Relaxed structures: CuCdAlS3

One point defect at a time was put into CuCdAlS3: Al vacancy; S vacancy (next to 2 Al, 1 Cd and 1 Cu); S vacancy (next to 1 Al, 2 Cd and 1 Cu). The perfect cell has 36 atoms. Its lattice was held, and the atoms relaxed.

A neutral Al vacancy in CuCdAlS3 (Cm), 36-atom cell, relaxed in r2SCAN:
35
Lattice="4.0489 5.7526 4.9881 -4.0489 5.7526 -4.9881 -4.7146 0 10.0034" pbc="T T T"
S -2.619 5.753 -3.082
Cd -3.435 3.955 -1.634
Cd -3.435 7.55 -1.634
Cu -6.401 5.753 0.008
S -2.263 3.835 0.708
S -2.263 7.67 0.708
Al -2.923 1.921 1.85
Al -2.923 9.584 1.85
Al -2.933 5.753 1.851
S 1.29 3.838 1.972
S -5.17 5.753 2.009
S 1.29 7.667 1.972
Cd 0.545 5.753 3.436
Cd -5.812 3.816 3.567
Cd -5.812 7.689 3.567
S -1.885 1.905 3.839
S -1.885 9.601 3.839
S -1.938 5.753 3.865
Cu -2.417 3.795 4.999
Cu -2.417 7.71 4.999
Cu -8.662 5.753 5.137
S -4.568 3.763 5.716
S 1.801 5.753 5.69
S -4.568 7.742 5.716
Al -5.202 1.931 6.779
Al -5.202 9.574 6.779
S -1.105 3.836 6.955
S -1.105 7.669 6.955
Cd -1.963 5.753 8.403
S -4.301 1.898 8.862
S -4.384 5.753 8.881
S -4.301 9.607 8.862
Cu -4.582 3.87 10.005
Cu -4.582 7.635 10.005
S -0.557 5.753 10.644

A neutral Al vacancy in CuCdAlS3 (Cm), 36-atom cell, relaxed in PBEsol:
35
Lattice="4.0219 5.7286 4.9461 -4.0219 5.7286 -4.9461 -4.6722 0 9.9105" pbc="T T T"
Cu -3.922 5.729 -4.819
S -2.566 5.729 -3.062
Cd -3.413 3.939 -1.635
Cd -3.413 7.519 -1.635
Cu -6.354 5.729 0.015
S -2.227 3.818 0.676
S -2.227 7.639 0.676
Al -2.895 1.913 1.835
Al -2.904 5.729 1.832
Al -2.895 9.544 1.835
S 1.262 3.825 1.942
S 1.262 7.633 1.942
S -5.148 5.729 1.987
Cd 0.551 5.729 3.408
Cd -5.76 3.794 3.527
Cd -5.76 7.663 3.527
S -1.859 1.898 3.83
S -1.859 9.559 3.83
S -1.911 5.729 3.853
Cu -2.395 3.783 4.959
Cu -2.395 7.674 4.959
S 1.824 5.729 5.628
S -4.531 3.791 5.67
S -4.531 7.666 5.67
Al -5.154 1.931 6.712
Al -5.154 9.526 6.712
S -1.113 3.824 6.889
S -1.113 7.633 6.889
Cd -1.951 5.729 8.338
S -4.252 1.893 8.801
S -4.364 5.729 8.776
S -4.252 9.564 8.801
Cu -4.577 3.856 9.911
Cu -4.577 7.601 9.911
S -0.531 5.729 10.525

A neutral S vacancy (next to 2 Al, 1 Cd and 1 Cu) in CuCdAlS3 (Cm), 36-atom cell, relaxed in r2SCAN:
35
Lattice="4.0489 5.7526 4.9881 -4.0489 5.7526 -4.9881 -4.7146 0 10.0034" pbc="T T T"
S -2.841 5.739 -3.117
Cd -3.488 3.821 -1.585
Cd -3.472 7.67 -1.581
Cu -0.034 7.67 -0.029
Cu -6.378 5.827 0.19
S -2.275 3.858 0.698
S -2.257 7.67 0.728
Al -2.877 1.918 1.858
S 1.208 3.849 1.871
Al -2.944 5.758 1.895
S 1.293 7.67 1.908
Al -2.944 9.582 1.895
S -5.156 5.934 2.168
Cd 0.561 5.767 3.403
S -1.899 1.918 3.861
S -1.92 5.658 3.892
S -1.92 9.682 3.892
Cd -5.438 7.67 4.295
Cu -1.893 7.67 4.793
Cu -2.329 3.76 5.178
S -4.625 3.812 5.635
S 1.774 5.73 5.686
Al -5.324 5.74 6.699
Al -5.205 1.918 6.875
S -1.079 7.67 6.932
S -1.107 3.654 7.156
Cd -1.858 5.718 8.357
Cd -1.858 9.622 8.357
S -4.351 5.8 8.709
S -4.351 9.54 8.709
S -4.161 1.918 8.817
Cu -4.742 3.841 9.879
S -0.576 5.776 10.623
Al -1.275 3.847 11.687
Cu -0.693 5.747 14.867

A neutral S vacancy (next to 2 Al, 1 Cd and 1 Cu) in CuCdAlS3 (Cm), 36-atom cell, relaxed in PBEsol:
35
Lattice="4.0219 5.7286 4.9461 -4.0219 5.7286 -4.9461 -4.6722 0 9.9105" pbc="T T T"
S -2.837 5.713 -3.096
Cd -3.461 3.804 -1.576
Cd -3.445 7.638 -1.578
Cu -6.339 5.805 0.185
S -2.238 3.842 0.673
S -2.222 7.638 0.701
Al -2.853 1.91 1.839
S 1.185 3.834 1.85
Al -2.92 5.735 1.876
S 1.263 7.638 1.883
Al -2.92 9.541 1.876
S -5.139 5.918 2.147
Cd 0.561 5.744 3.37
S -1.877 1.91 3.852
S -1.9 5.626 3.881
S -1.9 9.65 3.881
Cd -5.392 7.638 4.232
Cu -1.899 7.638 4.744
Cu -2.317 3.743 5.131
S -4.575 3.802 5.572
S 1.784 5.705 5.619
Al -5.268 5.753 6.62
Al -5.16 1.91 6.816
S -1.089 7.638 6.863
S -1.118 3.629 7.093
Cd -1.832 5.696 8.285
Cd -1.832 9.58 8.285
S -4.306 5.77 8.65
S -4.306 9.506 8.65
S -4.105 1.91 8.763
Cu -4.702 3.825 9.79
Cu -4.702 7.638 9.871
S -0.553 5.746 10.519
Al -1.246 3.795 11.566
Cu -0.681 5.723 14.736

A neutral S vacancy (next to 1 Al, 2 Cd and 1 Cu) in CuCdAlS3 (Cm), 36-atom cell, relaxed in r2SCAN:
35
Lattice="4.0489 5.7526 4.9881 -4.0489 5.7526 -4.9881 -4.7146 0 10.0034" pbc="T T T"
Cd -3.287 4.328 -1.845
Cd -3.287 7.178 -1.845
Cu -0.025 3.842 0.111
Cu -0.025 7.663 0.111
S -2.282 3.86 0.666
S -2.282 7.645 0.666
Al -2.893 5.753 1.848
Al -2.863 1.962 1.863
Al -2.863 9.543 1.863
S 1.272 3.716 2.049
S -5.144 5.753 1.961
S 1.272 7.789 2.049
Cd 0.493 5.753 3.393
Cd -5.817 3.866 3.483
Cd -5.817 7.639 3.483
S -1.768 1.893 3.799
S -1.768 9.612 3.799
S -1.966 5.753 3.879
Cu 3.711 5.753 4.637
Cu -2.275 3.776 4.995
Cu -2.275 7.729 4.995
S 1.741 5.753 5.693
S -4.624 3.888 5.788
S -4.624 7.617 5.788
Al -5.254 1.933 6.892
Al -5.254 9.572 6.892
S -1.064 3.814 6.995
Al -5.359 5.753 7.045
S -1.064 7.691 6.995
Cd -1.781 5.753 8.435
S -4.259 1.94 8.898
S -4.259 9.565 8.898
S -4.241 5.753 8.966
Cu 1.686 5.753 9.952
S -0.554 5.753 10.725

A neutral S vacancy (next to 1 Al, 2 Cd and 1 Cu) in CuCdAlS3 (Cm), 36-atom cell, relaxed in PBEsol:
35
Lattice="4.0219 5.7286 4.9461 -4.0219 5.7286 -4.9461 -4.6722 0 9.9105" pbc="T T T"
Cd -3.267 4.304 -1.818
Cd -3.267 7.153 -1.818
Cu -0.025 3.828 0.102
Cu -0.025 7.629 0.102
S -2.253 3.844 0.641
S -2.253 7.613 0.641
Al -2.844 1.954 1.85
Al -2.865 5.729 1.835
Al -2.844 9.503 1.85
S -5.121 5.729 1.934
S 1.245 3.692 2.021
S 1.245 7.765 2.021
Cd 0.515 5.729 3.357
Cd -5.765 3.85 3.451
Cd -5.765 7.607 3.451
S -1.748 1.887 3.794
S -1.748 9.57 3.794
S -1.927 5.729 3.866
Cu 3.695 5.729 4.582
Cu -2.288 3.768 4.954
Cu -2.288 7.69 4.954
S 1.745 5.729 5.636
S -4.558 3.876 5.716
S -4.558 7.581 5.716
Al -5.204 1.925 6.819
Al -5.204 9.532 6.819
S -1.075 3.795 6.923
S -1.075 7.662 6.923
Al -5.349 5.729 6.986
Cd -1.761 5.729 8.352
S -4.214 1.937 8.834
S -4.214 9.52 8.834
S -4.197 5.729 8.9
Cu 1.678 5.729 9.864
S -0.522 5.729 10.604
